Relaxed structures from a DFT study of an adlayer of HCOO on Ru(0001)

They can include metastable forms and reference structures, such as a clean host or a free molecule. Learned potentials proposed many of the starting structures, and made any amorphous part.

A slab (C10H10O20Ru64), relaxed in rev-vdW-DF2 with the first 32 atoms held:
104
Lattice="10.8425 0 0 -5.4212 9.3898 0 0 0 25" pbc="T T F"
Ru 0 1.565 6
Ru 2.711 1.565 6
Ru 5.421 1.565 6
Ru 8.132 1.565 6
Ru -1.355 3.912 6
Ru 1.355 3.912 6
Ru 4.066 3.912 6
Ru 6.777 3.912 6
Ru -2.711 6.26 6
Ru 0 6.26 6
Ru 2.711 6.26 6
Ru 5.421 6.26 6
Ru -4.066 8.607 6
Ru -1.355 8.607 6
Ru 1.355 8.607 6
Ru 4.066 8.607 6
Ru 1.355 0.783 8.138
Ru 4.066 0.783 8.138
Ru 6.777 0.783 8.138
Ru 9.487 0.783 8.138
Ru 0 3.13 8.138
Ru 2.711 3.13 8.138
Ru 5.421 3.13 8.138
Ru 8.132 3.13 8.138
Ru -1.355 5.477 8.138
Ru 1.355 5.477 8.138
Ru 4.066 5.477 8.138
Ru 6.777 5.477 8.138
Ru -2.711 7.825 8.138
Ru 0 7.825 8.138
Ru 2.711 7.825 8.138
Ru 5.421 7.825 8.138
Ru -0.005 1.569 10.282
Ru 2.712 1.558 10.258
Ru 5.422 1.562 10.26
Ru 8.14 1.562 10.268
Ru -1.333 3.905 10.28
Ru 1.351 3.906 10.271
Ru 4.07 3.919 10.257
Ru 6.786 3.924 10.268
Ru -2.713 6.261 10.286
Ru 0.003 6.259 10.256
Ru 2.718 6.264 10.272
Ru 5.432 6.252 10.266
Ru -4.053 8.592 10.277
Ru -1.36 8.594 10.264
Ru 1.366 8.607 10.264
Ru 4.07 8.614 10.274
Ru 1.343 0.744 12.301
Ru 4.05 0.777 12.294
Ru 6.751 0.826 12.302
Ru 2.732 3.085 12.301
Ru 5.434 3.136 12.29
Ru 8.164 3.158 12.308
Ru -1.34 5.461 12.312
Ru 1.381 5.466 12.307
Ru 4.045 5.477 12.312
Ru 0.027 7.829 12.303
Ru 2.693 7.848 12.323
Ru 5.413 7.829 12.308
Ru 9.436 0.796 12.378
Ru 0.056 3.11 12.391
Ru 6.73 5.499 12.388
Ru -2.657 7.796 12.389
O 1.235 0.531 14.316
O 3.923 0.868 14.333
O 9.409 0.857 14.35
O 6.624 1.094 14.336
O 0.141 3.11 14.342
O 5.558 3.07 14.326
O 8.3 3.322 14.339
O -1.415 5.276 14.323
O 1.596 5.385 14.342
O 0.219 7.884 14.341
O 5.473 8.004 14.33
O 2.834 2.837 14.354
O 3.848 5.417 14.354
O 6.685 5.481 14.354
O -2.592 7.785 14.36
O 2.475 7.936 14.388
C 3.333 1.819 14.92
C 6.166 2.127 14.908
C -1.99 4.314 14.913
C 2.721 5.339 14.922
C 1.332 7.923 14.935
C -4.728 8.935 14.903
C 9.062 0.798 15.622
C 0.545 3.055 15.616
C 6.204 5.551 15.594
C -2.085 7.727 15.593
H 8 0.59 15.807
H 5.543 6.412 15.776
H -1.419 6.868 15.767
H 0.974 2.084 15.894
H 3.269 1.758 16.02
H 6.27 2.206 16.003
H -2.002 4.327 16.011
H 2.708 5.243 16.022
H 1.301 7.941 16.04
H -4.653 8.903 15.997
O 0.388 3.959 16.414
O 9.847 0.951 16.546
O 6.515 4.761 16.47
O -2.386 8.52 16.469

A slab (C10H10O20Ru64), relaxed in rev-vdW-DF2 with the first 32 atoms held:
104
Lattice="10.8425 0 0 -5.4212 9.3898 0 0 0 25" pbc="T T F"
Ru 0 1.565 6
Ru 2.711 1.565 6
Ru 5.421 1.565 6
Ru 8.132 1.565 6
Ru -1.355 3.912 6
Ru 1.355 3.912 6
Ru 4.066 3.912 6
Ru 6.777 3.912 6
Ru -2.711 6.26 6
Ru 0 6.26 6
Ru 2.711 6.26 6
Ru 5.421 6.26 6
Ru -4.066 8.607 6
Ru -1.355 8.607 6
Ru 1.355 8.607 6
Ru 4.066 8.607 6
Ru 1.355 0.783 8.138
Ru 4.066 0.783 8.138
Ru 6.777 0.783 8.138
Ru 9.487 0.783 8.138
Ru 0 3.13 8.138
Ru 2.711 3.13 8.138
Ru 5.421 3.13 8.138
Ru 8.132 3.13 8.138
Ru -1.355 5.477 8.138
Ru 1.355 5.477 8.138
Ru 4.066 5.477 8.138
Ru 6.777 5.477 8.138
Ru -2.711 7.825 8.138
Ru 0 7.825 8.138
Ru 2.711 7.825 8.138
Ru 5.421 7.825 8.138
Ru -0.01 1.567 10.255
Ru 2.717 1.567 10.254
Ru 5.422 1.571 10.265
Ru 8.13 1.567 10.272
Ru -1.361 3.909 10.268
Ru 1.359 3.91 10.27
Ru 4.072 3.921 10.274
Ru 6.782 3.909 10.282
Ru -2.706 6.256 10.267
Ru 0.01 6.269 10.264
Ru 2.722 6.251 10.268
Ru 5.425 6.263 10.284
Ru -4.071 8.597 10.264
Ru -1.339 8.602 10.27
Ru 1.354 8.596 10.27
Ru 4.081 8.595 10.28
Ru 1.325 0.812 12.279
Ru 4.031 0.779 12.3
Ru 6.728 0.798 12.312
Ru 9.448 0.759 12.305
Ru -0.014 3.103 12.301
Ru 2.714 3.149 12.322
Ru 5.415 3.113 12.323
Ru 1.357 5.45 12.309
Ru -1.349 5.482 12.304
Ru 6.817 5.488 12.325
Ru 2.719 7.832 12.313
Ru -2.697 7.86 12.303
Ru 8.158 3.121 12.38
Ru 4.106 5.481 12.369
Ru 0.036 7.802 12.371
Ru 5.463 7.826 12.386
O 9.233 0.622 14.328
O 3.817 0.686 14.342
O 1.166 0.943 14.308
O 6.478 0.901 14.345
O -0.009 2.85 14.341
O 1.376 5.232 14.334
O -1.478 5.562 14.342
O 4.125 5.55 14.319
O 0.03 7.789 14.321
O 2.768 8.024 14.341
O -2.666 8.099 14.34
O 5.402 2.886 14.351
O 8.124 3.042 14.365
O 2.616 3.34 14.383
O 7.107 5.576 14.356
O 5.496 7.88 14.354
C 0.528 1.85 14.907
C 5.881 1.86 14.926
C 1.981 4.295 14.93
C -2.601 5.653 14.915
C 3.237 9.047 14.919
C -2.179 9.112 14.927
C 8.54 3.005 15.621
C 4.505 5.329 15.571
C 0.303 7.452 15.578
C 5.858 7.904 15.627
H 5.451 4.776 15.671
H 1.327 7.085 15.746
H -1.444 3.662 15.842
H 0.45 1.765 16.003
H 5.772 1.796 16.016
H 1.951 4.312 16.032
H -2.58 5.791 16.011
H 6.413 7.01 15.952
H 3.155 9.107 16.015
H -2.27 9.157 16.02
O 5.573 8.791 16.413
O 8.009 2.341 16.497
O 3.838 5.701 16.522
O -0.516 7.578 16.475

A slab (C10H10O20Ru64), relaxed in rev-vdW-DF2 with the first 32 atoms held:
104
Lattice="10.8425 0 0 -5.4212 9.3898 0 0 0 25" pbc="T T F"
Ru 0 1.565 6
Ru 2.711 1.565 6
Ru 5.421 1.565 6
Ru 8.132 1.565 6
Ru -1.355 3.912 6
Ru 1.355 3.912 6
Ru 4.066 3.912 6
Ru 6.777 3.912 6
Ru -2.711 6.26 6
Ru 0 6.26 6
Ru 2.711 6.26 6
Ru 5.421 6.26 6
Ru -4.066 8.607 6
Ru -1.355 8.607 6
Ru 1.355 8.607 6
Ru 4.066 8.607 6
Ru 1.355 0.783 8.138
Ru 4.066 0.783 8.138
Ru 6.777 0.783 8.138
Ru 9.487 0.783 8.138
Ru 0 3.13 8.138
Ru 2.711 3.13 8.138
Ru 5.421 3.13 8.138
Ru 8.132 3.13 8.138
Ru -1.355 5.477 8.138
Ru 1.355 5.477 8.138
Ru 4.066 5.477 8.138
Ru 6.777 5.477 8.138
Ru -2.711 7.825 8.138
Ru 0 7.825 8.138
Ru 2.711 7.825 8.138
Ru 5.421 7.825 8.138
Ru -0.005 1.568 10.259
Ru 2.715 1.561 10.255
Ru 5.417 1.568 10.259
Ru 8.136 1.561 10.255
Ru -1.35 3.922 10.27
Ru 1.356 3.911 10.272
Ru 4.071 3.922 10.27
Ru 6.777 3.911 10.272
Ru -2.699 6.253 10.271
Ru 0.004 6.268 10.28
Ru 2.723 6.253 10.272
Ru 5.426 6.268 10.28
Ru -4.067 8.597 10.27
Ru -1.337 8.597 10.276
Ru 1.354 8.597 10.27
Ru 4.084 8.597 10.276
Ru 1.321 0.815 12.294
Ru 4.029 0.771 12.304
Ru 6.743 0.815 12.294
Ru 9.45 0.771 12.304
Ru -0.023 3.103 12.315
Ru 2.711 3.138 12.31
Ru 5.399 3.103 12.315
Ru 8.133 3.138 12.31
Ru 1.37 5.45 12.311
Ru 6.792 5.45 12.311
Ru -2.693 7.841 12.31
Ru 2.728 7.841 12.31
Ru -1.32 5.488 12.369
Ru 4.101 5.488 12.369
Ru 0.051 7.822 12.385
Ru 5.473 7.822 12.385
O 3.819 0.656 14.343
O 9.24 0.656 14.343
O 1.135 0.959 14.326
O 6.556 0.959 14.326
O 1.46 5.218 14.338
O 6.881 5.218 14.338
O -1.273 5.528 14.322
O 4.148 5.528 14.322
O 0.099 7.861 14.342
O 5.521 7.861 14.342
O -2.608 8.037 14.33
O 2.813 8.037 14.33
O -0.076 2.857 14.374
O 5.345 2.857 14.374
O 2.624 3.281 14.365
O 8.045 3.28 14.365
C 0.467 1.848 14.924
C 5.888 1.848 14.924
C 2.016 4.245 14.919
C 7.437 4.245 14.919
C -2.114 9.039 14.922
C 3.307 9.04 14.922
C -1.103 5.496 15.629
C 4.318 5.497 15.629
C 0.592 7.81 15.583
C 6.013 7.81 15.583
H 1.254 6.95 15.774
H 6.675 6.95 15.774
H -0.239 4.889 15.95
H 5.183 4.89 15.95
H 0.382 1.745 16.018
H 5.803 1.745 16.018
H 1.97 4.237 16.021
H 7.392 4.237 16.021
H -2.139 9.037 16.022
H 3.282 9.037 16.022
O -1.845 6.035 16.434
O 3.576 6.035 16.433
O 0.301 8.628 16.437
O 5.722 8.628 16.437

A slab (C12H12O24Ru64), relaxed in rev-vdW-DF2 with the first 32 atoms held:
112
Lattice="10.8425 0 0 -5.4212 9.3898 0 0 0 25" pbc="T T F"
Ru 0 1.565 6
Ru 2.711 1.565 6
Ru 5.421 1.565 6
Ru 8.132 1.565 6
Ru -1.355 3.912 6
Ru 1.355 3.912 6
Ru 4.066 3.912 6
Ru 6.777 3.912 6
Ru -2.711 6.26 6
Ru 0 6.26 6
Ru 2.711 6.26 6
Ru 5.421 6.26 6
Ru -4.066 8.607 6
Ru -1.355 8.607 6
Ru 1.355 8.607 6
Ru 4.066 8.607 6
Ru 1.355 0.783 8.138
Ru 4.066 0.783 8.138
Ru 6.777 0.783 8.138
Ru 9.487 0.783 8.138
Ru 0 3.13 8.138
Ru 2.711 3.13 8.138
Ru 5.421 3.13 8.138
Ru 8.132 3.13 8.138
Ru -1.355 5.477 8.138
Ru 1.355 5.477 8.138
Ru 4.066 5.477 8.138
Ru 6.777 5.477 8.138
Ru -2.711 7.825 8.138
Ru 0 7.825 8.138
Ru 2.711 7.825 8.138
Ru 5.421 7.825 8.138
Ru 0.018 1.556 10.269
Ru 2.706 1.565 10.274
Ru 5.438 1.554 10.269
Ru 8.127 1.568 10.271
Ru -1.359 3.915 10.271
Ru 1.363 3.909 10.256
Ru 4.059 3.915 10.273
Ru 6.782 3.91 10.254
Ru -2.694 6.249 10.269
Ru -0.005 6.263 10.271
Ru 2.729 6.251 10.269
Ru 5.417 6.26 10.274
Ru -4.073 8.61 10.273
Ru -1.35 8.605 10.254
Ru 1.351 8.61 10.271
Ru 4.073 8.604 10.256
Ru 4.089 0.798 12.295
Ru 9.495 0.804 12.296
Ru -0.004 3.115 12.294
Ru 5.414 3.113 12.294
Ru 1.363 5.499 12.296
Ru 6.8 5.493 12.295
Ru -2.717 7.808 12.294
Ru 2.706 7.81 12.294
Ru 1.401 0.749 12.377
Ru 6.825 0.756 12.371
Ru 2.66 3.154 12.371
Ru 8.083 3.157 12.367
Ru 4.111 5.444 12.377
Ru -1.307 5.451 12.371
Ru 5.371 7.849 12.371
Ru -0.049 7.852 12.367
O 1.409 0.69 14.329
O 6.91 0.724 14.303
O 4.233 0.977 14.294
O 9.593 1.016 14.297
O -0.066 2.922 14.3
O 5.29 2.956 14.296
O 2.625 3.109 14.33
O 8.05 3.203 14.306
O -1.222 5.419 14.303
O 4.12 5.385 14.329
O 1.462 5.711 14.297
O 6.943 5.672 14.294
O 2.645 7.617 14.3
O -2.842 7.651 14.296
O 5.336 7.804 14.33
O -0.082 7.898 14.306
C -0.567 1.912 14.885
C 4.647 2.026 14.88
C 2.144 6.606 14.885
C -3.484 6.721 14.88
C 1.839 0.297 15.546
C 2.066 3.296 15.543
C 4.549 4.992 15.546
C 4.776 7.991 15.543
C 7.147 0.609 15.608
C 7.803 3.357 15.606
C -0.985 5.304 15.608
C -0.329 8.052 15.606
H 2.924 0.293 15.654
H 1.531 4.238 15.653
H 5.634 4.988 15.654
H 4.242 8.933 15.653
H 6.783 3.673 15.851
H -0.19 4.594 15.869
H -1.349 8.368 15.851
H 2.52 9.289 15.869
H -0.409 1.812 15.966
H 4.464 2.123 15.957
H 2.302 6.507 15.966
H -3.668 6.818 15.957
O 6.524 1.236 16.441
O 2.17 2.48 16.434
O 3.788 4.682 16.437
O -1.608 5.931 16.441
O 4.881 7.175 16.434
O -4.344 9.377 16.437
O 8.648 3.15 16.455
O 0.516 7.845 16.455

A slab (C12H12O24Ru64), relaxed in rev-vdW-DF2 with the first 32 atoms held:
112
Lattice="10.8425 0 0 -5.4212 9.3898 0 0 0 25" pbc="T T F"
Ru 0 1.565 6
Ru 2.711 1.565 6
Ru 5.421 1.565 6
Ru 8.132 1.565 6
Ru -1.355 3.912 6
Ru 1.355 3.912 6
Ru 4.066 3.912 6
Ru 6.777 3.912 6
Ru -2.711 6.26 6
Ru 0 6.26 6
Ru 2.711 6.26 6
Ru 5.421 6.26 6
Ru -4.066 8.607 6
Ru -1.355 8.607 6
Ru 1.355 8.607 6
Ru 4.066 8.607 6
Ru 1.355 0.783 8.138
Ru 4.066 0.783 8.138
Ru 6.777 0.783 8.138
Ru 9.487 0.783 8.138
Ru 0 3.13 8.138
Ru 2.711 3.13 8.138
Ru 5.421 3.13 8.138
Ru 8.132 3.13 8.138
Ru -1.355 5.477 8.138
Ru 1.355 5.477 8.138
Ru 4.066 5.477 8.138
Ru 6.777 5.477 8.138
Ru -2.711 7.825 8.138
Ru 0 7.825 8.138
Ru 2.711 7.825 8.138
Ru 5.421 7.825 8.138
Ru 0.017 1.553 10.269
Ru 2.706 1.567 10.271
Ru 5.439 1.555 10.269
Ru 8.127 1.565 10.274
Ru -1.363 3.914 10.273
Ru 1.36 3.909 10.254
Ru 4.061 3.914 10.271
Ru 6.783 3.908 10.256
Ru 2.728 6.248 10.269
Ru -2.693 6.25 10.269
Ru -0.005 6.26 10.273
Ru 5.417 6.262 10.271
Ru -4.07 8.609 10.271
Ru -1.349 8.603 10.256
Ru 1.348 8.609 10.273
Ru 4.071 8.604 10.254
Ru 4.073 0.803 12.296
Ru 9.51 0.797 12.295
Ru -0.007 3.111 12.294
Ru 5.416 3.114 12.294
Ru 1.378 5.492 12.295
Ru 6.783 5.498 12.296
Ru -2.716 7.809 12.294
Ru 2.703 7.806 12.294
Ru 6.821 0.748 12.377
Ru 1.403 0.755 12.371
Ru 2.661 3.156 12.367
Ru 8.08 3.153 12.371
Ru -1.311 5.442 12.377
Ru 4.113 5.45 12.371
Ru -0.051 7.848 12.371
Ru 5.372 7.851 12.367
O 1.491 0.721 14.303
O 6.83 0.686 14.329
O 4.172 1.012 14.296
O 9.651 0.974 14.293
O 5.354 2.919 14.3
O -0.134 2.953 14.297
O 8.043 3.107 14.33
O 2.625 3.202 14.306
O -1.302 5.381 14.329
O 4.202 5.416 14.303
O 1.519 5.669 14.293
O 6.883 5.707 14.296
O -2.777 7.614 14.3
O 2.577 7.648 14.297
O -0.089 7.801 14.33
O 5.335 7.897 14.306
C 4.861 1.903 14.884
C -0.783 2.027 14.879
C -3.271 6.598 14.884
C 1.927 6.722 14.879
C 7.263 0.289 15.545
C 7.479 3.295 15.542
C -0.869 4.984 15.544
C -0.652 7.989 15.542
C 1.699 0.591 15.61
C 2.38 3.324 15.609
C 4.41 5.286 15.61
C 5.091 8.019 15.609
H 8.348 0.291 15.652
H 6.95 4.239 15.653
H 0.216 4.986 15.652
H -1.182 8.934 15.652
H 1.368 3.66 15.862
H 5.217 4.593 15.88
H 4.078 8.355 15.862
H -2.915 9.288 15.88
H 5.034 1.794 15.961
H -0.981 2.131 15.952
H -3.098 6.489 15.961
H 1.73 6.826 15.952
O 1.042 1.189 16.439
O 7.575 2.476 16.432
O -1.628 4.665 16.434
O 3.753 5.884 16.439
O -0.557 7.17 16.432
O 1.083 9.36 16.435
O 3.218 3.073 16.453
O 5.929 7.768 16.453

A slab (C12H12O24Ru64), relaxed in rev-vdW-DF2 with the first 32 atoms held:
112
Lattice="10.8425 0 0 -5.4212 9.3898 0 0 0 25" pbc="T T F"
Ru 0 1.565 6
Ru 2.711 1.565 6
Ru 5.421 1.565 6
Ru 8.132 1.565 6
Ru -1.355 3.912 6
Ru 1.355 3.912 6
Ru 4.066 3.912 6
Ru 6.777 3.912 6
Ru -2.711 6.26 6
Ru 0 6.26 6
Ru 2.711 6.26 6
Ru 5.421 6.26 6
Ru -4.066 8.607 6
Ru -1.355 8.607 6
Ru 1.355 8.607 6
Ru 4.066 8.607 6
Ru 1.355 0.783 8.138
Ru 4.066 0.783 8.138
Ru 6.777 0.783 8.138
Ru 9.487 0.783 8.138
Ru 0 3.13 8.138
Ru 2.711 3.13 8.138
Ru 5.421 3.13 8.138
Ru 8.132 3.13 8.138
Ru -1.355 5.477 8.138
Ru 1.355 5.477 8.138
Ru 4.066 5.477 8.138
Ru 6.777 5.477 8.138
Ru -2.711 7.825 8.138
Ru 0 7.825 8.138
Ru 2.711 7.825 8.138
Ru 5.421 7.825 8.138
Ru -1.347 8.606 10.245
Ru 0.022 1.554 10.267
Ru 2.705 1.565 10.277
Ru 5.439 1.556 10.273
Ru 8.13 1.567 10.272
Ru -1.361 3.914 10.273
Ru 1.364 3.909 10.254
Ru 4.062 3.914 10.281
Ru 6.78 3.904 10.258
Ru -2.692 6.246 10.262
Ru -0.003 6.261 10.266
Ru 2.731 6.251 10.267
Ru 5.416 6.26 10.273
Ru -4.071 8.614 10.274
Ru 1.351 8.612 10.271
Ru 4.076 8.605 10.255
Ru 4.08 0.794 12.295
Ru 9.508 0.8 12.291
Ru 0.001 3.113 12.287
Ru 5.41 3.106 12.316
Ru 1.371 5.501 12.287
Ru 6.792 5.485 12.286
Ru -2.711 7.797 12.276
Ru 2.713 7.815 12.291
Ru 1.401 0.744 12.398
Ru 6.824 0.758 12.375
Ru 2.66 3.157 12.375
Ru 8.082 3.156 12.376
Ru -1.305 5.446 12.37
Ru 4.114 5.449 12.381
Ru -0.046 7.856 12.365
Ru 5.376 7.851 12.37
O -2.791 7.592 14.247
O 6.88 0.725 14.307
O 4.156 0.956 14.288
O 9.626 1.006 14.297
O 5.264 2.912 14.33
O -0.092 2.955 14.297
O 2.617 3.118 14.339
O 8.067 3.151 14.337
O -1.242 5.412 14.31
O 4.129 5.411 14.334
O 1.48 5.726 14.275
O 6.913 5.661 14.272
O 2.639 7.65 14.3
O 5.373 7.811 14.346
O -0.04 7.863 14.291
O 1.538 0.657 14.361
C -0.703 2.008 14.877
C 4.605 1.975 14.894
C -3.418 6.671 14.852
C 2.082 6.666 14.877
C 2.059 3.335 15.542
C 7.059 0.444 15.599
C 7.607 3.25 15.592
H 1.538 4.286 15.626
C -1.022 5.127 15.596
C 4.489 5.084 15.582
C -0.502 7.944 15.56
C 4.888 8.012 15.572
C 1.582 0.369 15.66
H 6.825 3.994 15.741
H 5.568 5.019 15.738
H -1.346 8.635 15.705
H 4.186 8.847 15.657
H 0.014 4.864 15.834
H 8.075 0.123 15.856
H -3.494 6.743 15.943
H 4.446 2.036 15.978
H -0.768 2.054 15.974
H 2.127 6.625 15.973
H 0.675 0.708 16.197
O -2.988 9.169 16.289
O 6.176 0.546 16.424
O -1.892 5.176 16.44
O -0.012 7.279 16.449
O 2.16 2.551 16.462
O 8.042 2.566 16.497
O 3.685 4.93 16.477
O 5.236 7.355 16.533

A slab (C12H12O24Ru64), relaxed in rev-vdW-DF2 with the first 32 atoms held:
112
Lattice="10.8425 0 0 -5.4212 9.3898 0 0 0 25" pbc="T T F"
Ru 0 1.565 6
Ru 2.711 1.565 6
Ru 5.421 1.565 6
Ru 8.132 1.565 6
Ru -1.355 3.912 6
Ru 1.355 3.912 6
Ru 4.066 3.912 6
Ru 6.777 3.912 6
Ru -2.711 6.26 6
Ru 0 6.26 6
Ru 2.711 6.26 6
Ru 5.421 6.26 6
Ru -4.066 8.607 6
Ru -1.355 8.607 6
Ru 1.355 8.607 6
Ru 4.066 8.607 6
Ru 1.355 0.783 8.138
Ru 4.066 0.783 8.138
Ru 6.777 0.783 8.138
Ru 9.487 0.783 8.138
Ru 0 3.13 8.138
Ru 2.711 3.13 8.138
Ru 5.421 3.13 8.138
Ru 8.132 3.13 8.138
Ru -1.355 5.477 8.138
Ru 1.355 5.477 8.138
Ru 4.066 5.477 8.138
Ru 6.777 5.477 8.138
Ru -2.711 7.825 8.138
Ru 0 7.825 8.138
Ru 2.711 7.825 8.138
Ru 5.421 7.825 8.138
Ru -0.003 1.564 10.243
Ru -4.076 8.596 10.247
Ru -1.343 8.604 10.249
Ru 2.715 1.583 10.258
Ru 5.444 1.57 10.279
Ru 8.117 1.565 10.283
Ru -1.368 3.916 10.271
Ru 1.369 3.91 10.254
Ru 4.075 3.908 10.301
Ru 6.767 3.896 10.286
Ru -2.695 6.239 10.264
Ru 2.733 6.25 10.267
Ru -0.007 6.26 10.269
Ru 5.416 6.259 10.281
Ru 1.349 8.615 10.279
Ru 4.07 8.604 10.254
Ru 1.369 0.77 12.263
Ru 4.024 0.777 12.273
Ru 9.519 0.806 12.292
Ru 0.001 3.117 12.276
Ru 1.379 5.501 12.282
Ru 6.796 5.495 12.306
Ru -2.716 7.794 12.264
Ru 2.713 7.811 12.291
Ru 6.792 0.757 12.403
Ru 5.402 3.095 12.425
Ru 8.096 3.143 12.381
Ru 2.674 3.163 12.385
Ru -1.304 5.445 12.384
Ru 4.116 5.476 12.385
Ru -0.045 7.851 12.365
Ru 5.388 7.859 12.369
O 3.736 0.722 14.228
O 1.512 0.684 14.26
O 9.786 0.991 14.287
O -0.031 2.977 14.287
O 8.135 3.084 14.324
O 2.579 3.164 14.339
O -1.243 5.397 14.336
O 1.473 5.707 14.27
O 6.97 5.71 14.303
O -2.744 7.645 14.276
O 2.594 7.651 14.297
O -0.103 7.813 14.31
O 5.398 7.915 14.33
O 6.713 0.674 14.358
O 5.317 2.954 14.385
O 4.148 5.451 14.358
C 2.633 0.628 14.846
C -0.532 1.982 14.884
C -3.263 6.661 14.88
C 1.905 6.744 14.862
H 8.442 0.494 15.405
C 7.371 0.3 15.468
C 7.672 3.251 15.569
C 2.242 3.429 15.611
C -0.854 5.058 15.585
C 4.507 5.691 15.598
C -0.516 8.176 15.552
C 5.186 8.325 15.591
C 5.036 2.791 15.679
H 7.064 4.149 15.702
H 0.227 4.998 15.725
H -0.604 9.26 15.698
H 5.585 5.649 15.799
H 2.645 0.499 15.934
H 2.482 4.455 15.933
H 1.708 6.854 15.936
H 4.125 8.417 15.864
H -0.494 1.97 15.984
H -3.182 6.646 15.977
H 5.068 3.747 16.236
O 4.809 1.772 16.289
O 1.788 2.607 16.38
O -0.717 7.359 16.422
O -4.76 8.48 16.395
O 7.914 2.462 16.46
O -1.648 4.822 16.468
O 3.709 5.903 16.504
O 1.443 9.198 16.454
